Relaxed structures: K(110) on Hf-ended SrHfO3(101) (orthorhombic perovskite structure)

The metal film is strained to fit the substrate, and the learned potential PET-MAD placed it. DFT then relaxed the substrate's upper half and the film's two nearest planes, with the rest of the film rigid.

The strained film alone (28 K atoms), relaxed in r2SCAN+rVV10:
28
Lattice="8.1563 0 0 0 16.2785 0 0 0 35.0176" pbc="T T F"
K 4.338 10.266 15.906
K 7.912 15.281 17.731
K 0.223 4.648 17.755
K 4.183 1.993 18.164
K 0.261 9.968 18.248
K 4.287 6.81 18.546
K 3.842 13.562 18.578
K 0.202 1.801 21.473
K 5.871 11.114 21.77
K 7.261 6.479 21.935
K 2.467 8.936 22.032
K 1.134 13.493 22.033
K 3.613 4.219 22.112
K 4.813 15.884 22.137
K 2.333 0.523 25.722
K 5.829 2.848 25.722
K 1.168 5.174 25.722
K 4.664 7.499 25.722
K 0.003 9.825 25.722
K 3.499 12.15 25.722
K 6.994 14.476 25.722
K 0.003 1.686 29.47
K 3.499 4.011 29.47
K 6.994 6.337 29.47
K 2.333 8.662 29.47
K 5.829 10.988 29.47
K 1.168 13.313 29.47
K 4.664 15.639 29.47

The substrate's slab alone (24 Hf, 72 O and 24 Sr atoms), relaxed in r2SCAN+rVV10:
120
Lattice="8.1563 0 0 0 16.2785 0 0 0 35.0176" pbc="T T F"
O 6.045 0.331 5.519
O 6.045 3.737 5.519
O 2.281 4.416 5.5
O 2.281 7.792 5.5
O 6.045 8.47 5.519
O 6.045 11.877 5.519
O 2.281 12.555 5.5
O 2.281 15.931 5.5
Sr 0.369 6.104 5.574
Sr 4.061 6.103 5.59
Sr 0.369 14.243 5.574
Sr 4.061 14.243 5.59
Sr 4.154 2.034 5.717
Sr 7.92 2.034 5.688
Sr 4.154 10.173 5.717
Sr 7.92 10.174 5.688
O 1.788 2.034 7.154
O 1.788 10.174 7.154
O 0.062 4.441 7.348
O 0.062 7.766 7.348
O 0.062 12.58 7.348
O 0.062 15.906 7.348
O 5.749 6.104 7.35
O 5.749 14.243 7.35
Hf 2.1 0.021 7.498
Hf 2.1 4.048 7.498
Hf 6.171 4.082 7.513
Hf 6.171 8.126 7.513
Hf 2.1 8.16 7.498
Hf 2.1 12.187 7.498
Hf 6.171 12.221 7.513
Hf 6.171 16.265 7.513
O 4.136 0.376 7.739
O 4.136 3.692 7.739
O 4.136 8.515 7.739
O 4.136 11.832 7.739
O 6.572 2.034 7.79
O 2.399 6.104 7.832
O 6.572 10.174 7.79
O 2.399 14.243 7.832
Sr 0.141 6.104 9.475
Sr 4.247 6.104 9.549
Sr 0.141 14.243 9.475
Sr 4.247 14.243 9.549
O 1.866 0.301 9.585
O 1.866 3.768 9.585
O 6.409 4.384 9.592
O 6.409 7.823 9.592
O 1.866 8.44 9.585
O 1.866 11.907 9.585
O 6.409 12.524 9.592
O 6.409 15.963 9.592
Sr 4.013 2.034 9.701
Sr 8.139 2.034 9.743
Sr 4.013 10.174 9.701
Sr 8.139 10.174 9.743
O 5.948 2.036 11.267
O 5.948 10.175 11.267
O 4.131 4.355 11.391
O 1.767 6.105 11.364
O 4.131 7.855 11.391
O 4.131 12.495 11.391
O 1.767 14.244 11.364
O 4.131 15.994 11.391
Hf 2.083 4.077 11.612
Hf 6.18 4.075 11.606
Hf 2.083 8.133 11.612
Hf 6.18 8.135 11.606
Hf 2.083 12.216 11.612
Hf 6.18 12.214 11.606
Hf 2.083 16.272 11.612
Hf 6.18 16.274 11.606
O 0.053 0.31 11.861
O 2.427 2.035 11.9
O 0.053 3.761 11.861
O 0.053 8.449 11.861
O 2.427 10.174 11.9
O 0.053 11.901 11.861
O 6.386 6.105 12.009
O 6.386 14.245 12.009
O 5.927 0.316 13.66
O 5.926 3.76 13.66
O 2.293 4.414 13.673
Sr 4.247 6.105 13.678
O 2.292 7.794 13.673
O 5.927 8.455 13.66
O 5.926 11.9 13.66
O 2.293 12.554 13.673
Sr 4.247 14.244 13.678
O 2.292 15.933 13.673
Sr 0.014 2.036 13.838
Sr 0.102 6.106 13.753
Sr 0.014 10.175 13.838
Sr 0.102 14.245 13.753
Sr 4.054 2.037 13.876
Sr 4.054 10.176 13.876
O 2.031 2.036 15.449
O 0.045 4.112 15.396
O 6.15 6.106 15.4
O 0.045 8.1 15.395
O 2.031 10.175 15.449
O 0.045 12.252 15.396
O 6.15 14.246 15.4
O 0.045 16.239 15.395
Hf 6.146 0.037 15.587
Hf 6.146 4.037 15.588
Hf 2.103 4.135 15.609
Hf 2.103 8.076 15.608
Hf 6.146 8.176 15.587
Hf 6.146 12.176 15.588
Hf 2.103 12.274 15.609
Hf 2.103 16.215 15.608
O 4.123 0.049 15.779
O 4.123 4.024 15.781
O 4.123 8.188 15.779
O 4.123 12.163 15.78
O 6.285 2.037 15.915
O 6.285 10.176 15.915
O 2.033 6.106 16.037
O 2.033 14.245 16.037

The strained film alone (28 K atoms), relaxed in r2SCAN+rVV10:
28
Lattice="8.1563 0 0 0 16.2785 0 0 0 35.0176" pbc="T T F"
K 2.099 0.119 17.987
K 5.595 2.444 17.987
K 0.934 4.77 17.987
K 4.43 7.095 17.987
K 7.925 9.421 17.987
K 3.265 11.746 17.987
K 6.76 14.072 17.987
K 7.92 1.292 21.839
K 3.26 3.617 21.839
K 6.755 5.943 21.839
K 2.095 8.268 21.839
K 5.59 10.594 21.839
K 0.929 12.92 21.839
K 4.425 15.245 21.839
K 2.096 0.124 25.54
K 5.591 2.449 25.54
K 0.931 4.775 25.54
K 4.426 7.1 25.54
K 7.922 9.426 25.54
K 3.261 11.751 25.54
K 6.757 14.077 25.54
K 7.922 1.286 29.289
K 3.261 3.612 29.289
K 6.757 5.938 29.289
K 2.096 8.263 29.289
K 5.591 10.589 29.289
K 0.931 12.914 29.289
K 4.426 15.239 29.289
